Relaxed structures from a DFT study of Mg on Si's site at the Frank partial of interstitial type in Si (Fd-3m)

They can include metastable forms and reference structures, such as a clean host or a free molecule. Learned potentials proposed many of the starting structures, and made any amorphous part.

The defect in the dipole's cell (MgSi623, charge -2), relaxed in r2SCAN:
624
Lattice="20.0514 -20.3168 -0.0005 20.2121 20.3168 -0.0013 0 0 15.3992" pbc="T T T"
Si 25.352 -12.398 0.019
Si 18.637 -9.761 0.019
Si 14.115 -9.14 0.005
Si 20.886 -9.02 0.037
Si 14.137 -6.752 0.043
Si 27.966 3.07 0.05
Si 25.569 6.798 0.035
Si 18.807 9.02 0.037
Si 25.588 9.186 0.001
Si 21.056 9.771 0.015
Si 14.338 12.397 0.024
Si 25.369 -10.057 0.055
Si 27.655 -9.531 0.098
Si 27.652 -7.151 0.111
Si 20.915 -6.672 0.074
Si 29.918 -6.576 0.128
Si 23.191 -5.994 0.092
Si 16.371 -5.888 0.066
Si 23.248 -3.626 0.125
Si 16.392 -3.509 0.115
Si 25.525 -2.926 0.138
Si 11.807 -2.804 0.12
Si 18.67 -2.734 0.122
Si 25.567 -0.54 0.15
Si 21.053 2.748 0.117
Si 23.331 3.528 0.101
Si 16.46 3.605 0.134
Si 23.34 5.911 0.057
Si 16.503 5.98 0.096
Si 9.778 6.557 0.13
Si 18.783 6.669 0.073
Si 12.044 7.136 0.116
Si 12.042 9.516 0.1
Si 14.326 10.053 0.058
Si 29.933 -4.186 0.189
Si 18.726 -0.363 0.185
Si 21.004 0.374 0.178
Si 14.173 2.896 0.164
Si 9.758 4.162 0.175
Si 14.182 0.477 0.278
Si 11.921 -0.291 0.426
Mg 27.95 0.523 0.593
Si 8.299 -1.337 1.475
Si 31.333 1.352 1.542
Si 6.011 -1.135 1.602
Si 33.63 1.155 1.628
Si 35.819 -1.942 1.744
Si 33.705 -1.111 1.674
Si 5.948 1.126 1.658
Si 3.837 1.955 1.744
Si 37.794 1.98 1.744
Si 22.08 18.351 1.737
Si 19.731 -19.146 1.759
Si 17.547 -15.993 1.843
Si 6.396 -4.765 1.843
Si 8.514 -3.631 1.843
Si 31.172 3.67 1.834
Si 33.292 4.793 1.847
Si 22.133 16.01 1.838
Si 19.932 19.159 1.758
Si 24.113 -16.063 1.872
Si 19.744 -15.204 1.86
Si 26.439 -13.256 1.944
Si 13.069 -13.194 1.874
Si 19.744 -12.873 1.9
Si 15.252 -12.222 1.894
Si 21.98 -12.148 1.921
Si 15.264 -9.862 1.929
Si 10.805 -9.556 1.896
Si 17.495 -9.013 1.948
Si 10.864 -7.183 1.891
Si 33.328 -4.737 1.912
Si 35.621 -4.245 1.876
Si 6.358 4.737 1.899
Si 28.835 7.237 1.894
Si 22.205 9.031 1.943
Si 28.89 9.606 1.898
Si 24.432 9.895 1.924
Si 17.71 12.154 1.921
Si 24.441 12.251 1.888
Si 19.945 12.884 1.898
Si 26.627 13.226 1.868
Si 13.253 13.254 1.95
Si 19.938 15.216 1.858
Si 28.741 -10.447 2.028
Si 22.005 -9.813 1.959
Si 24.282 -9.19 1.983
Si 31.004 -7.509 2.039
Si 24.309 -6.829 2.015
Si 17.519 -6.65 1.987
Si 26.59 -6.209 2.039
Si 12.979 -6.016 1.972
Si 19.783 -5.88 2.003
Si 12.977 -3.583 2.035
Si 19.827 -3.514 2.041
Si 15.236 -2.728 2.047
Si 24.517 2.739 2.011
Si 19.898 3.528 2.037
Si 26.756 3.671 1.997
Si 19.927 5.892 2
Si 26.712 6.082 1.986
Si 13.113 6.204 2.045
Si 22.189 6.668 1.979
Si 15.393 6.825 2.018
Si 8.693 7.491 2.039
Si 15.415 9.188 1.984
Si 17.691 9.818 1.959
Si 10.958 10.432 2.028
Si 26.633 -3.805 2.068
Si 22.118 -2.789 2.05
Si 22.176 -0.409 2.098
Si 24.471 0.325 2.082
Si 17.582 0.424 2.116
Si 17.608 2.8 2.06
Si 10.794 3.155 2.135
Si 13.075 3.798 2.08
Si 28.926 -3.223 2.193
Si 15.315 -0.335 2.174
Si 10.878 0.719 2.427
Si 28.958 -0.849 2.547
Si 8.824 -0.066 3.338
Si 30.912 0.055 3.434
Si 5.031 -1.925 3.549
Si 32.584 -1.59 3.635
Si 7.147 1.596 3.578
Si 34.631 1.94 3.57
Si 20.747 -18.344 3.688
Si 2.875 -1.158 3.652
Si 36.824 -1.143 3.672
Si 2.835 1.155 3.669
Si 36.788 1.173 3.66
Si 18.914 18.357 3.686
Si 20.822 -16.001 3.78
Si 23.04 -15.266 3.8
Si 16.453 -15.225 3.775
Si 23.072 -12.952 3.842
Si 16.419 -12.901 3.814
Si 18.634 -12.097 3.83
Si 11.95 -10.22 3.822
Si 9.714 -6.53 3.806
Si 5.19 -4.214 3.758
Si 9.739 -4.144 3.792
Si 32.252 -3.877 3.837
Si 7.443 3.88 3.821
Si 29.958 4.176 3.786
Si 34.497 4.235 3.762
Si 29.983 6.566 3.806
Si 32.111 7.733 3.802
Si 27.743 10.261 3.823
Si 21.059 12.113 3.827
Si 27.796 12.621 3.801
Si 23.272 12.924 3.809
Si 16.618 12.958 3.843
Si 23.231 15.245 3.769
Si 16.644 15.273 3.803
Si 18.86 16.013 3.779
Si 25.354 -12.398 3.87
Si 25.371 -10.056 3.906
Si 18.643 -9.756 3.869
Si 27.657 -9.527 3.949
Si 14.107 -9.151 3.857
Si 20.893 -9.01 3.887
Si 14.135 -6.759 3.894
Si 20.924 -6.659 3.924
Si 23.204 -5.974 3.942
Si 16.369 -5.891 3.915
Si 27.904 2.816 3.935
Si 23.343 3.517 3.933
Si 23.34 5.904 3.904
Si 16.503 5.98 3.945
Si 18.783 6.668 3.922
Si 25.559 6.814 3.898
Si 18.806 9.02 3.886
Si 25.582 9.198 3.86
Si 21.055 9.771 3.864
Si 14.326 10.052 3.908
Si 14.34 12.395 3.874
Si 27.661 -7.147 3.962
Si 29.937 -6.601 3.998
Si 23.255 -3.597 3.976
Si 16.391 -3.511 3.964
Si 25.542 -2.89 3.998
Si 11.806 -2.804 3.97
Si 18.67 -2.735 3.969
Si 18.73 -0.363 4.028
Si 21.011 0.373 4.013
Si 21.059 2.746 3.96
Si 14.173 2.894 4.013
Si 16.461 3.604 3.982
Si 9.758 4.162 4.025
Si 9.778 6.557 3.979
Si 12.044 7.136 3.966
Si 12.042 9.516 3.951
Si 29.95 -4.224 4.056
Si 25.559 -0.469 4.079
Si 14.182 0.476 4.126
Si 11.921 -0.292 4.275
Si 27.835 0.26 4.276
Si 8.295 -1.336 5.326
Si 31.413 1.349 5.383
Si 6.007 -1.134 5.452
Si 5.944 1.126 5.509
Si 33.694 1.15 5.496
Si 19.732 -19.145 5.61
Si 35.865 -1.949 5.619
Si 33.766 -1.112 5.561
Si 3.832 1.954 5.597
Si 37.797 1.981 5.596
Si 22.077 18.354 5.587
Si 19.927 19.16 5.609
Si 24.112 -16.064 5.722
Si 17.549 -15.992 5.694
Si 19.746 -15.203 5.71
Si 13.068 -13.2 5.723
Si 15.251 -12.224 5.743
Si 10.802 -9.563 5.744
Si 10.865 -7.188 5.739
Si 6.394 -4.762 5.694
Si 35.63 -4.249 5.73
Si 8.513 -3.63 5.694
Si 31.18 3.653 5.69
Si 6.358 4.736 5.749
Si 33.295 4.788 5.697
Si 28.831 7.216 5.738
Si 28.891 9.592 5.742
Si 24.438 12.257 5.742
Si 19.945 12.885 5.748
Si 26.625 13.229 5.72
Si 19.939 15.217 5.708
Si 22.132 16.013 5.687
Si 26.439 -13.256 5.794
Si 19.746 -12.871 5.75
Si 21.982 -12.146 5.77
Si 15.264 -9.865 5.778
Si 22.007 -9.81 5.809
Si 24.284 -9.185 5.832
Si 17.494 -9.014 5.797
Si 17.518 -6.651 5.836
Si 12.978 -6.017 5.822
Si 33.336 -4.737 5.758
Si 19.925 5.891 5.849
Si 26.72 6.039 5.81
Si 22.187 6.664 5.826
Si 22.204 9.029 5.792
Si 15.416 9.187 5.834
Si 17.691 9.818 5.808
Si 24.427 9.901 5.779
Si 17.71 12.154 5.77
Si 13.258 13.252 5.802
Si 28.742 -10.448 5.877
Si 31.012 -7.523 5.903
Si 24.312 -6.821 5.864
Si 26.594 -6.204 5.888
Si 19.782 -5.881 5.852
Si 26.632 -3.795 5.919
Si 12.977 -3.585 5.884
Si 19.82 -3.516 5.89
Si 22.108 -2.79 5.902
Si 15.235 -2.729 5.896
Si 22.142 -0.412 5.95
Si 24.48 2.74 5.877
Si 17.609 2.799 5.907
Si 19.899 3.526 5.882
Si 26.736 3.597 5.857
Si 13.075 3.797 5.928
Si 13.113 6.201 5.893
Si 15.393 6.824 5.867
Si 8.693 7.491 5.889
Si 10.963 10.422 5.887
Si 28.91 -3.151 5.985
Si 15.315 -0.336 6.021
Si 24.413 0.343 5.978
Si 17.582 0.423 5.96
Si 10.795 3.154 5.984
Si 28.814 -0.703 6.305
Si 10.879 0.719 6.275
Si 8.825 -0.065 7.186
Si 30.858 0.077 7.233
Si 5.026 -1.922 7.4
Si 7.148 1.596 7.427
Si 34.654 1.946 7.44
Si 20.739 -18.344 7.545
Si 32.535 -1.585 7.462
Si 2.868 -1.158 7.506
Si 36.848 -1.141 7.544
Si 2.828 1.155 7.523
Si 36.805 1.174 7.522
Si 18.931 18.355 7.549
Si 20.822 -16.001 7.631
Si 23.041 -15.265 7.65
Si 16.455 -15.223 7.625
Si 5.187 -4.21 7.608
Si 9.741 -4.146 7.64
Si 29.957 4.169 7.638
Si 34.498 4.238 7.615
Si 32.107 7.729 7.649
Si 27.799 12.615 7.646
Si 23.228 15.252 7.619
Si 18.864 16.012 7.631
Si 23.073 -12.951 7.692
Si 16.42 -12.9 7.663
Si 25.354 -12.396 7.719
Si 18.634 -12.096 7.679
Si 11.949 -10.224 7.669
Si 18.643 -9.755 7.718
Si 14.106 -9.153 7.705
Si 20.893 -9.01 7.737
Si 14.134 -6.761 7.743
Si 9.714 -6.533 7.653
Si 32.25 -3.875 7.678
Si 7.443 3.879 7.67
Si 29.979 6.559 7.653
Si 25.567 6.783 7.732
Si 18.805 9.02 7.736
Si 25.588 9.178 7.698
Si 21.053 9.77 7.713
Si 27.744 10.252 7.666
Si 21.057 12.113 7.676
Si 14.344 12.394 7.725
Si 23.266 12.933 7.657
Si 16.622 12.955 7.696
Si 16.649 15.27 7.656
Si 25.372 -10.053 7.754
Si 27.658 -9.526 7.797
Si 27.657 -7.144 7.81
Si 20.923 -6.659 7.774
Si 29.922 -6.565 7.83
Si 23.203 -5.973 7.791
Si 16.367 -5.892 7.764
Si 23.248 -3.597 7.827
Si 16.388 -3.513 7.813
Si 11.807 -2.803 7.818
Si 18.665 -2.736 7.819
Si 21.045 2.747 7.814
Si 27.889 2.825 7.809
Si 23.322 3.524 7.797
Si 16.461 3.604 7.831
Si 23.335 5.906 7.755
Si 16.502 5.979 7.794
Si 9.779 6.554 7.828
Si 18.781 6.668 7.771
Si 12.047 7.128 7.817
Si 12.047 9.504 7.802
Si 14.328 10.05 7.759
Si 29.936 -4.164 7.876
Si 25.534 -2.89 7.851
Si 25.517 -0.466 7.95
Si 18.718 -0.365 7.877
Si 20.992 0.374 7.867
Si 14.174 2.895 7.862
Si 9.758 4.16 7.874
Si 14.181 0.477 7.974
Si 11.921 -0.291 8.123
Si 27.771 0.305 8.139
Si 8.298 -1.335 9.173
Si 31.373 1.351 9.216
Si 6.01 -1.134 9.301
Si 33.659 1.151 9.335
Si 33.718 -1.112 9.399
Si 5.948 1.127 9.358
Si 3.836 1.954 9.445
Si 22.078 18.353 9.447
Si 19.727 -19.145 9.472
Si 17.55 -15.992 9.545
Si 6.396 -4.762 9.54
Si 8.514 -3.629 9.54
Si 35.829 -1.944 9.461
Si 37.789 1.981 9.466
Si 31.176 3.655 9.543
Si 33.293 4.79 9.547
Si 22.133 16.012 9.542
Si 19.929 19.16 9.474
Si 24.112 -16.063 9.572
Si 19.746 -15.204 9.56
Si 26.44 -13.257 9.643
Si 13.066 -13.199 9.571
Si 19.745 -12.872 9.6
Si 15.25 -12.224 9.591
Si 21.982 -12.147 9.62
Si 15.262 -9.865 9.626
Si 10.802 -9.562 9.591
Si 17.493 -9.015 9.646
Si 10.865 -7.187 9.586
Si 33.333 -4.736 9.604
Si 35.626 -4.247 9.576
Si 6.358 4.736 9.598
Si 28.83 7.216 9.587
Si 22.202 9.032 9.639
Si 28.891 9.592 9.588
Si 24.425 9.903 9.61
Si 17.711 12.153 9.624
Si 24.438 12.258 9.579
Si 19.945 12.884 9.6
Si 26.625 13.23 9.563
Si 13.255 13.254 9.648
Si 19.939 15.216 9.561
Si 28.742 -10.451 9.724
Si 22.006 -9.811 9.658
Si 24.283 -9.187 9.681
Si 31.007 -7.518 9.729
Si 24.308 -6.824 9.714
Si 17.516 -6.653 9.685
Si 26.589 -6.21 9.737
Si 12.978 -6.016 9.67
Si 19.779 -5.883 9.702
Si 12.977 -3.584 9.733
Si 19.815 -3.519 9.741
Si 15.234 -2.728 9.745
Si 24.468 2.743 9.734
Si 19.893 3.529 9.737
Si 26.723 3.608 9.724
Si 19.923 5.893 9.698
Si 26.715 6.046 9.665
Si 13.114 6.2 9.746
Si 22.184 6.667 9.676
Si 15.394 6.823 9.718
Si 8.694 7.489 9.737
Si 15.416 9.187 9.685
Si 17.692 9.817 9.66
Si 10.96 10.425 9.723
Si 26.623 -3.801 9.769
Si 28.902 -3.158 9.837
Si 22.102 -2.792 9.755
Si 22.117 -0.414 9.803
Si 24.378 0.345 9.841
Si 17.574 0.424 9.81
Si 17.605 2.8 9.759
Si 10.795 3.154 9.834
Si 13.076 3.796 9.78
Si 15.311 -0.335 9.87
Si 28.8 -0.709 10.132
Si 10.88 0.718 10.125
Si 8.827 -0.067 11.036
Si 30.827 0.088 11.082
Si 5.036 -1.926 11.249
Si 32.502 -1.581 11.314
Si 7.151 1.596 11.277
Si 34.596 1.936 11.302
Si 20.751 -18.344 11.394
Si 2.882 -1.158 11.357
Si 36.808 -1.143 11.396
Si 2.838 1.155 11.372
Si 36.761 1.172 11.377
Si 18.902 18.358 11.401
Si 20.823 -16.001 11.481
Si 23.041 -15.266 11.5
Si 16.453 -15.226 11.473
Si 23.072 -12.953 11.542
Si 16.417 -12.902 11.512
Si 18.632 -12.099 11.528
Si 11.95 -10.219 11.517
Si 9.715 -6.529 11.5
Si 5.191 -4.215 11.458
Si 9.74 -4.144 11.488
Si 32.246 -3.879 11.524
Si 7.444 3.88 11.52
Si 29.955 4.177 11.489
Si 34.495 4.234 11.464
Si 29.982 6.567 11.503
Si 32.109 7.736 11.497
Si 25.579 9.205 11.535
Si 27.742 10.263 11.508
Si 21.06 12.112 11.527
Si 27.797 12.622 11.491
Si 23.273 12.923 11.507
Si 16.617 12.959 11.546
Si 23.233 15.244 11.469
Si 16.642 15.274 11.506
Si 18.858 16.013 11.481
Si 25.352 -12.4 11.568
Si 25.369 -10.059 11.603
Si 18.641 -9.758 11.567
Si 27.655 -9.536 11.644
Si 14.106 -9.151 11.553
Si 20.891 -9.013 11.586
Si 14.134 -6.759 11.591
Si 20.919 -6.662 11.623
Si 23.199 -5.979 11.642
Si 16.367 -5.892 11.614
Si 23.333 5.912 11.604
Si 16.503 5.979 11.646
Si 18.783 6.668 11.623
Si 25.55 6.825 11.565
Si 18.807 9.019 11.587
Si 12.042 9.516 11.649
Si 21.056 9.77 11.564
Si 14.326 10.052 11.608
Si 14.339 12.396 11.574
Si 27.654 -7.159 11.655
Si 29.924 -6.598 11.662
Si 29.943 -4.218 11.7
Si 23.244 -3.603 11.678
Si 16.387 -3.513 11.663
Si 25.53 -2.898 11.702
Si 11.807 -2.803 11.668
Si 18.664 -2.737 11.671
Si 18.708 -0.364 11.728
Si 20.977 0.376 11.72
Si 21.045 2.749 11.666
Si 27.879 2.843 11.671
Si 14.173 2.894 11.714
Si 23.325 3.528 11.659
Si 16.46 3.604 11.683
Si 9.758 4.161 11.725
Si 9.778 6.556 11.679
Si 12.044 7.136 11.666
Si 25.486 -0.474 11.792
Si 14.184 0.476 11.826
Si 11.923 -0.291 11.974
Si 27.731 0.301 11.958
Si 8.301 -1.337 13.024
Si 31.284 1.34 13.105
Si 6.013 -1.135 13.152
Si 5.951 1.126 13.208
Si 33.589 1.15 13.207
Si 19.729 -19.146 13.312
Si 35.789 -1.936 13.321
Si 33.664 -1.112 13.268
Si 3.84 1.955 13.296
Si 37.791 1.98 13.3
Si 22.082 18.351 13.288
Si 19.934 19.159 13.311
Si 24.113 -16.063 13.422
Si 17.547 -15.994 13.394
Si 19.744 -15.205 13.409
Si 13.068 -13.193 13.419
Si 19.742 -12.874 13.45
Si 15.251 -12.222 13.439
Si 10.803 -9.554 13.439
Si 10.864 -7.182 13.435
Si 6.397 -4.765 13.392
Si 35.618 -4.244 13.427
Si 8.515 -3.631 13.391
Si 31.172 3.669 13.399
Si 6.359 4.737 13.449
Si 33.293 4.794 13.391
Si 28.832 7.239 13.43
Si 28.888 9.608 13.432
Si 24.442 12.251 13.436
Si 19.946 12.884 13.448
Si 26.628 13.225 13.416
Si 19.938 15.216 13.409
Si 22.134 16.009 13.388
Si 26.439 -13.256 13.493
Si 21.979 -12.15 13.469
Si 15.263 -9.863 13.475
Si 22.002 -9.816 13.508
Si 24.279 -9.195 13.53
Si 17.493 -9.014 13.495
Si 17.517 -6.652 13.535
Si 12.979 -6.015 13.52
Si 33.325 -4.736 13.455
Si 26.7 6.097 13.48
Si 22.187 6.669 13.53
Si 22.205 9.032 13.492
Si 15.415 9.188 13.534
Si 17.691 9.818 13.509
Si 24.432 9.895 13.47
Si 17.711 12.154 13.471
Si 13.251 13.254 13.498
Si 28.74 -10.449 13.576
Si 31.001 -7.509 13.587
Si 24.303 -6.834 13.563
Si 26.586 -6.227 13.58
Si 19.779 -5.883 13.552
Si 26.626 -3.828 13.612
Si 12.977 -3.583 13.583
Si 19.819 -3.519 13.591
Si 28.923 -3.227 13.647
Si 22.106 -2.793 13.608
Si 15.235 -2.728 13.597
Si 22.118 -0.412 13.644
Si 24.489 2.746 13.587
Si 17.606 2.8 13.611
Si 19.895 3.528 13.59
Si 26.722 3.697 13.559
Si 13.075 3.798 13.629
Si 19.926 5.892 13.55
Si 13.113 6.204 13.594
Si 15.394 6.825 13.568
Si 8.693 7.49 13.588
Si 10.957 10.432 13.578
Si 15.314 -0.335 13.724
Si 24.375 0.336 13.698
Si 17.58 0.424 13.668
Si 10.795 3.155 13.685
Si 28.748 -0.853 13.84
Si 10.881 0.719 13.976
Si 8.828 -0.067 14.887
Si 30.693 0.061 14.973
Si 5.033 -1.926 15.098
Si 7.152 1.595 15.127
Si 34.617 1.943 15.127
Si 20.748 -18.344 15.238
Si 32.435 -1.585 15.18
Si 2.877 -1.159 15.203
Si 36.829 -1.142 15.226
Si 2.836 1.154 15.219
Si 36.777 1.173 15.212
Si 18.917 18.356 15.237
Si 20.822 -16.001 15.33
Si 23.04 -15.266 15.349
Si 16.45 -15.226 15.323
Si 5.19 -4.215 15.307
Si 9.74 -4.145 15.34
Si 34.491 4.237 15.311
Si 29.99 4.303 15.333
Si 32.133 7.772 15.348
Si 27.798 12.617 15.346
Si 23.232 15.245 15.318
Si 18.858 16.012 15.329
Si 23.071 -12.953 15.392
Si 16.415 -12.903 15.362
Si 18.629 -12.101 15.378
Si 11.959 -10.194 15.368
Si 9.716 -6.532 15.353
Si 32.241 -3.888 15.382
Si 7.444 3.88 15.37
Si 30.013 6.647 15.352
Si 27.747 10.255 15.366
Si 21.059 12.112 15.376
Si 23.273 12.923 15.358
Si 16.617 12.959 15.393
Si 16.641 15.274 15.353
